Relaxed structures: Pm-3m VRh3(110) on P2/c InNbO4(110)

2 cells of VRh3(110) on 1 of InNbO4(110), with [1-10] along [001]; the film is strained by +0.2% and −3.5% in the plane and +0.9% along its normal. The learned potential PET-MAD placed the film on the substrate, for up to three pairs of terminations. DFT then relaxed up to 6 Å on each side of the interface, with the rest of the substrate held and the rest of the film rigid, and the same atoms of each slab alone.

The interface (10 In, 10 Nb, 40 O, 30 Rh and 10 V atoms), relaxed in r2SCAN+rVV10:
100
Lattice="5.1463 0 0 -0.0866 7.5468 0 0 0 44.8" pbc="T T F"
O 1.282 1.048 6.796
O 1.757 4.556 6.853
In 1.54 6.582 7.425
Nb 1.272 2.817 7.506
O 4.702 3.191 7.908
O 3.398 7.212 8.049
O 2.146 2.551 9.137
O 0.525 6.237 9.227
In 3.981 3.42 9.845
Nb 4.002 7.186 9.77
O 4.817 1.367 10.027
O 3.052 5.285 10.052
O 2.441 0.002 10.842
O 0.628 3.933 10.908
In 1.429 1.82 11.133
Nb 1.42 5.631 11.119
O 4.949 6.615 11.637
O 3.192 2.847 11.801
O 2.173 5.521 12.841
O 0.463 1.754 12.994
Nb 3.99 2.767 13.509
In 3.946 6.555 13.496
O 3.036 0.854 13.748
O 4.746 4.478 13.715
O 2.37 3.097 14.596
O 0.573 7.02 14.629
Nb 1.416 1.184 14.835
In 1.373 4.943 14.848
O 4.943 2.197 15.351
O 3.146 5.977 15.504
O 2.173 1.089 16.556
O 0.376 4.869 16.709
In 3.946 2.123 17.212
Nb 3.903 5.882 17.224
O 4.746 0.046 17.43
O 2.949 3.969 17.464
O 0.573 2.589 18.345
O 2.284 6.212 18.312
In 1.373 0.511 18.564
Nb 1.33 4.299 18.551
O 4.857 5.312 19.066
O 3.146 1.545 19.219
O 2.049 4.109 20.265
O 0.466 0.527 20.476
In 3.746 5.265 20.836
Nb 3.98 1.465 20.912
O 4.642 3.225 21.124
O 2.875 7.218 21.227
O 0.412 5.788 21.783
O 2.583 1.836 22.382
In 1.242 3.56 22.39
Nb 1.266 7.265 22.432
O 2.677 5.155 22.717
O 0.032 1.095 22.781
O 4.797 3.725 23.866
O -0.012 6.46 24.131
O 2.378 7.246 24.228
In 3.819 1.713 24.315
Nb 3.74 5.281 24.346
O 2.227 3.495 24.518
V 2.127 7.336 26.067
Rh 4.847 7.358 26.061
V 2.064 3.512 26.224
Rh 4.795 3.549 26.18
Rh 3.423 1.593 27.22
Rh 3.361 5.466 27.169
Rh 0.883 1.627 27.486
Rh 0.827 5.452 27.461
V 4.78 3.533 28.693
V 4.7 7.298 28.729
Rh 2.225 3.551 28.787
Rh 2.163 7.305 28.771
Rh 0.963 1.653 30.106
Rh 3.536 1.653 30.054
Rh 0.916 5.427 30.107
Rh 3.486 5.432 30.071
V 2.217 3.538 31.42
Rh 4.79 3.538 31.42
V 2.174 7.312 31.42
Rh 4.747 7.312 31.42
Rh 0.953 1.652 32.765
Rh 3.526 1.652 32.765
Rh 0.909 5.425 32.765
Rh 3.482 5.425 32.765
Rh 2.217 3.539 34.07
V 4.792 3.538 34.123
Rh 2.173 7.312 34.07
V 4.748 7.311 34.123
Rh 0.953 1.65 35.41
Rh 3.527 1.652 35.409
Rh 0.909 5.423 35.41
Rh 3.484 5.426 35.409
Rh 4.791 3.537 36.706
Rh 4.747 7.311 36.706
V 2.216 3.538 36.845
V 2.173 7.311 36.845
Rh 3.502 1.636 38.012
Rh 0.983 1.663 38.011
Rh 0.94 5.436 38.011
Rh 3.458 5.41 38.012

The slab of P2/c InNbO4(110) alone (10 In, 10 Nb and 40 O atoms), relaxed in r2SCAN+rVV10:
60
Lattice="5.1463 0 0 -0.0866 7.5468 0 0 0 32" pbc="T T F"
O 1.282 1.048 6.766
O 1.757 4.556 6.824
In 1.54 6.582 7.396
Nb 1.272 2.817 7.476
O 4.702 3.191 7.879
O 3.398 7.212 8.02
O 2.146 2.551 9.108
O 0.525 6.237 9.198
Nb 4.002 7.186 9.741
In 3.981 3.42 9.816
O 4.817 1.367 9.998
O 3.052 5.285 10.023
O 2.441 0.002 10.812
O 0.628 3.933 10.879
In 1.429 1.82 11.104
Nb 1.42 5.631 11.089
O 4.949 6.615 11.608
O 3.192 2.847 11.772
O 2.173 5.521 12.811
O 0.463 1.754 12.964
Nb 3.99 2.767 13.48
In 3.946 6.555 13.467
O 3.036 0.854 13.719
O 4.746 4.478 13.686
O 2.37 3.097 14.567
O 0.573 7.02 14.6
Nb 1.416 1.184 14.806
In 1.373 4.943 14.819
O 4.943 2.197 15.321
O 3.146 5.977 15.475
O 2.173 1.089 16.527
O 0.376 4.869 16.68
In 3.946 2.123 17.183
Nb 3.903 5.882 17.195
O 4.746 0.046 17.401
O 2.949 3.969 17.434
O 0.573 2.589 18.316
O 2.284 6.212 18.282
In 1.373 0.511 18.534
Nb 1.33 4.299 18.522
O 4.857 5.312 19.037
O 3.146 1.545 19.19
O 2.124 4.216 20.229
O 0.364 0.446 20.398
Nb 3.895 1.436 20.915
In 3.888 5.244 20.903
O 4.69 3.133 21.115
O 2.872 7.067 21.186
O 2.265 1.784 21.982
O 0.502 5.703 22.008
In 1.329 3.651 22.191
Nb 1.232 7.43 22.263
O 4.794 0.836 22.801
O 3.167 4.52 22.902
O 1.834 7.417 23.988
O 0.601 3.878 24.128
Nb 4.033 4.255 24.535
In 3.782 0.489 24.616
O 3.548 2.514 25.183
O 4.024 6.021 25.25

The strained slab of Pm-3m VRh3(110) alone (30 Rh and 10 V atoms), relaxed in r2SCAN+rVV10:
40
Lattice="5.1463 0 0 -0.0866 7.5468 0 0 0 25.6" pbc="T T F"
Rh 4.738 3.481 6.849
Rh 4.694 7.254 6.849
V 2.165 3.481 7.034
V 2.121 7.254 7.034
Rh 0.904 1.593 8.026
Rh 3.466 1.595 8.022
Rh 0.861 5.367 8.025
Rh 3.423 5.368 8.023
Rh 2.164 3.481 9.438
Rh 2.121 7.254 9.438
V 4.738 3.481 9.466
V 4.695 7.255 9.466
Rh 0.902 1.595 10.8
Rh 3.471 1.593 10.799
Rh 0.859 5.369 10.799
Rh 3.427 5.366 10.8
V 2.165 3.481 12.143
Rh 4.738 3.481 12.143
V 2.122 7.254 12.143
Rh 4.695 7.254 12.143
Rh 0.9 1.594 13.488
Rh 3.473 1.594 13.488
Rh 0.857 5.368 13.488
Rh 3.43 5.368 13.488
Rh 2.164 3.481 14.793
V 4.739 3.48 14.846
Rh 2.121 7.255 14.793
V 4.696 7.254 14.846
Rh 0.9 1.592 16.133
Rh 3.475 1.595 16.132
Rh 0.857 5.366 16.133
Rh 3.431 5.368 16.132
Rh 4.738 3.48 17.429
Rh 4.695 7.253 17.429
V 2.164 3.48 17.568
V 2.121 7.254 17.568
Rh 0.931 1.605 18.734
Rh 3.449 1.579 18.735
Rh 0.887 5.378 18.734
Rh 3.406 5.352 18.735

The interface (10 In, 10 Nb, 40 O, 30 Rh and 10 V atoms), relaxed in r2SCAN+rVV10:
100
Lattice="5.1463 0 0 -0.0866 7.5468 0 0 0 46.08" pbc="T T F"
O 1.282 1.048 7.007
O 1.757 4.556 7.065
In 1.54 6.582 7.637
Nb 1.272 2.817 7.717
O 4.702 3.191 8.12
O 3.398 7.212 8.26
O 2.146 2.551 9.348
O 0.525 6.237 9.439
Nb 4.002 7.186 9.982
In 3.981 3.42 10.057
O 4.817 1.367 10.239
O 3.052 5.285 10.264
O 2.441 0.002 11.053
O 0.628 3.933 11.12
In 1.429 1.82 11.344
Nb 1.42 5.631 11.33
O 4.949 6.615 11.849
O 3.192 2.847 12.013
O 2.173 5.521 13.052
O 0.463 1.754 13.205
Nb 3.99 2.767 13.72
In 3.946 6.555 13.708
O 4.746 4.478 13.926
O 3.036 0.854 13.96
O 2.37 3.097 14.808
O 0.573 7.02 14.841
Nb 1.416 1.184 15.047
In 1.373 4.943 15.06
O 4.943 2.197 15.562
O 3.146 5.977 15.715
O 2.173 1.089 16.768
O 0.376 4.869 16.921
In 3.946 2.123 17.423
Nb 3.903 5.882 17.436
O 4.746 0.046 17.642
O 2.949 3.969 17.675
O 2.284 6.212 18.523
O 0.573 2.589 18.556
In 1.373 0.511 18.775
Nb 1.33 4.299 18.763
O 4.857 5.312 19.278
O 3.146 1.545 19.431
O 2.102 4.224 20.482
O 0.37 0.421 20.626
Nb 3.892 1.409 21.159
In 3.874 5.227 21.163
O 4.63 3.14 21.342
O 2.854 7.05 21.363
O 2.253 1.776 22.191
O 0.467 5.682 22.316
In 1.273 3.622 22.4
Nb 1.246 7.419 22.474
O 4.821 0.792 23.014
O 3.031 4.548 23.233
O 2.071 7.384 24.138
O 0.201 3.477 24.199
Nb 3.679 4.05 24.925
In 4.092 0.433 25.06
O 2.666 2.463 25.311
O 3.407 5.753 25.806
Rh 1.093 3.758 26.012
Rh 1.406 0.01 26.105
V 2.431 1.959 27.219
Rh 4.911 1.806 27.333
V 2.239 5.622 27.344
Rh 4.934 5.634 27.295
Rh 1.045 3.735 28.597
Rh 3.623 3.727 28.62
Rh 3.526 7.522 28.621
Rh 0.951 7.505 28.668
V 4.851 5.643 29.927
V 4.86 1.838 29.981
Rh 2.302 1.859 29.97
Rh 2.284 5.622 29.972
Rh 0.998 3.739 31.306
Rh 3.565 3.735 31.303
Rh 0.962 7.508 31.325
Rh 3.535 7.509 31.29
V 2.3 1.85 32.643
Rh 4.873 1.85 32.643
V 2.256 5.623 32.643
Rh 4.83 5.623 32.643
Rh 0.99 3.736 33.96
Rh 3.563 3.737 33.969
Rh 0.946 7.509 33.96
Rh 3.52 7.51 33.969
Rh 2.301 1.85 35.284
Rh 2.257 5.623 35.284
V 4.868 1.85 35.365
V 4.825 5.623 35.365
Rh 0.969 3.734 36.608
Rh 0.926 7.507 36.608
Rh 3.574 3.736 36.657
Rh 3.531 7.51 36.657
V 2.365 1.856 37.873
V 2.321 5.629 37.873
Rh 4.891 1.849 37.977
Rh 4.847 5.622 37.977
Rh 1.641 3.748 39.112
Rh 1.597 7.521 39.112

The strained slab of Pm-3m VRh3(110) alone (30 Rh and 10 V atoms), relaxed in r2SCAN+rVV10:
40
Lattice="5.1463 0 0 -0.0866 7.5468 0 0 0 26.88" pbc="T T F"
Rh 1.5 3.669 6.951
Rh 2.584 7.439 7.065
Rh 4.868 1.776 8.115
Rh 4.829 5.543 8.11
V 2.369 1.891 8.247
V 2.344 5.434 8.248
Rh 1.033 7.432 9.346
Rh 0.968 3.66 9.497
Rh 3.585 3.662 9.458
Rh 3.62 7.433 9.526
V 4.913 1.732 10.755
Rh 2.334 1.768 10.809
Rh 2.287 5.551 10.81
V 4.862 5.591 10.755
Rh 3.608 3.659 12.137
Rh 0.969 7.434 12.11
Rh 1.041 3.659 12.16
Rh 3.542 7.434 12.156
V 2.328 1.774 13.474
Rh 4.901 1.774 13.474
V 2.285 5.547 13.474
Rh 4.858 5.547 13.474
Rh 1.018 3.659 14.791
Rh 3.592 3.66 14.8
Rh 0.975 7.433 14.791
Rh 3.548 7.434 14.8
Rh 2.329 1.773 16.115
Rh 2.286 5.547 16.115
V 4.897 1.774 16.196
V 4.853 5.547 16.196
Rh 0.998 3.657 17.439
Rh 0.955 7.431 17.439
Rh 3.603 3.66 17.488
Rh 3.56 7.433 17.488
V 2.393 1.779 18.703
V 2.35 5.553 18.703
Rh 4.919 1.772 18.808
Rh 4.876 5.546 18.808
Rh 1.669 3.672 19.943
Rh 1.626 7.445 19.943

The interface (10 In, 10 Nb, 40 O, 30 Rh and 10 V atoms), relaxed in r2SCAN+rVV10:
100
Lattice="5.1463 0 0 -0.0866 7.5468 0 0 0 46.08" pbc="T T F"
O 1.282 1.048 7.095
O 1.757 4.556 7.152
In 1.54 6.582 7.725
Nb 1.272 2.817 7.805
O 4.702 3.191 8.207
O 3.398 7.212 8.348
O 2.146 2.551 9.436
O 0.525 6.237 9.527
In 3.981 3.42 10.145
Nb 4.002 7.186 10.069
O 4.817 1.367 10.326
O 3.052 5.285 10.351
O 2.441 0.002 11.141
O 0.628 3.933 11.207
In 1.429 1.82 11.432
Nb 1.42 5.631 11.418
O 4.949 6.615 11.936
O 3.192 2.847 12.1
O 2.173 5.521 13.14
O 0.463 1.754 13.293
Nb 3.99 2.767 13.808
In 3.946 6.555 13.795
O 3.036 0.854 14.047
O 4.746 4.478 14.014
O 2.37 3.097 14.895
O 0.573 7.02 14.929
Nb 1.416 1.184 15.135
In 1.373 4.943 15.147
O 4.943 2.197 15.65
O 3.146 5.977 15.803
O 2.173 1.089 16.855
O 0.376 4.869 17.009
In 3.946 2.123 17.511
Nb 3.903 5.882 17.523
O 4.746 0.046 17.73
O 2.949 3.969 17.763
O 0.573 2.589 18.644
O 2.284 6.212 18.611
In 1.373 0.511 18.863
Nb 1.33 4.299 18.85
O 4.857 5.312 19.365
O 3.146 1.545 19.518
O 2.095 4.218 20.565
O 0.368 0.42 20.734
Nb 3.902 1.405 21.234
In 3.881 5.253 21.216
O 4.638 3.14 21.454
O 2.859 7.071 21.485
O 2.275 1.767 22.315
O 0.456 5.676 22.443
In 1.281 3.596 22.517
Nb 1.272 7.4 22.651
O 4.852 0.839 23.136
O 3.011 4.669 23.182
O 2.035 7.378 24.304
O 0.34 3.469 24.425
Nb 3.892 4.255 24.761
In 3.948 0.679 25.019
O 2.826 2.742 25.157
O 4.336 6.094 25.371
Rh 0.485 2.107 26.984
Rh 0.46 5.808 27.041
Rh 3.062 2.174 27.097
Rh 3.085 5.799 27.07
V 4.348 3.967 28.237
V 4.411 0.268 28.267
Rh 1.828 0.205 28.375
Rh 1.755 3.991 28.447
Rh 0.498 2.082 29.675
Rh 3.067 2.083 29.711
Rh 0.457 5.884 29.693
Rh 3.022 5.888 29.71
V 1.808 0.211 30.952
Rh 4.383 0.207 31.042
V 1.765 3.991 30.975
Rh 4.335 3.98 31.033
Rh 0.496 2.096 32.351
Rh 3.069 2.096 32.351
Rh 0.453 5.87 32.351
Rh 3.026 5.87 32.351
Rh 1.804 0.21 33.696
V 4.377 0.21 33.696
Rh 1.761 3.983 33.696
V 4.334 3.983 33.696
Rh 0.496 2.096 35.03
Rh 3.067 2.096 35.031
Rh 0.453 5.869 35.03
Rh 3.024 5.869 35.031
V 1.804 0.21 36.37
Rh 4.376 0.209 36.374
V 1.761 3.983 36.37
Rh 4.332 3.983 36.374
Rh 0.489 2.093 37.768
Rh 3.071 2.097 37.767
Rh 0.446 5.866 37.768
Rh 3.027 5.871 37.767
V 4.378 0.209 38.824
V 4.335 3.983 38.824
Rh 1.801 0.208 38.972
Rh 1.758 3.981 38.972

The strained slab of Pm-3m VRh3(110) alone (30 Rh and 10 V atoms), relaxed in r2SCAN+rVV10:
40
Lattice="5.1463 0 0 -0.0866 7.5468 0 0 0 25.6" pbc="T T F"
Rh 0.462 2.051 6.849
Rh 3.099 2.078 6.848
Rh 0.419 5.824 6.849
Rh 3.056 5.851 6.849
V 4.376 0.178 8.037
V 4.333 3.951 8.038
Rh 1.804 0.177 8.161
Rh 1.76 3.951 8.161
Rh 0.498 2.064 9.463
Rh 3.065 2.064 9.463
Rh 0.455 5.838 9.463
Rh 3.022 5.838 9.463
V 1.803 0.177 10.761
Rh 4.376 0.178 10.8
V 1.76 3.951 10.761
Rh 4.333 3.951 10.8
Rh 0.495 2.064 12.114
Rh 3.068 2.064 12.114
Rh 0.452 5.838 12.114
Rh 3.025 5.838 12.114
Rh 1.803 0.178 13.459
V 4.376 0.178 13.459
Rh 1.76 3.951 13.459
V 4.333 3.951 13.459
Rh 0.495 2.064 14.793
Rh 3.066 2.064 14.793
Rh 0.452 5.838 14.793
Rh 3.023 5.837 14.793
V 1.803 0.178 16.133
Rh 4.375 0.178 16.137
V 1.76 3.952 16.133
Rh 4.331 3.951 16.137
Rh 0.488 2.061 17.531
Rh 3.07 2.065 17.53
Rh 0.445 5.834 17.531
Rh 3.026 5.839 17.53
V 4.377 0.177 18.587
V 4.334 3.951 18.587
Rh 1.8 0.176 18.735
Rh 1.757 3.949 18.735
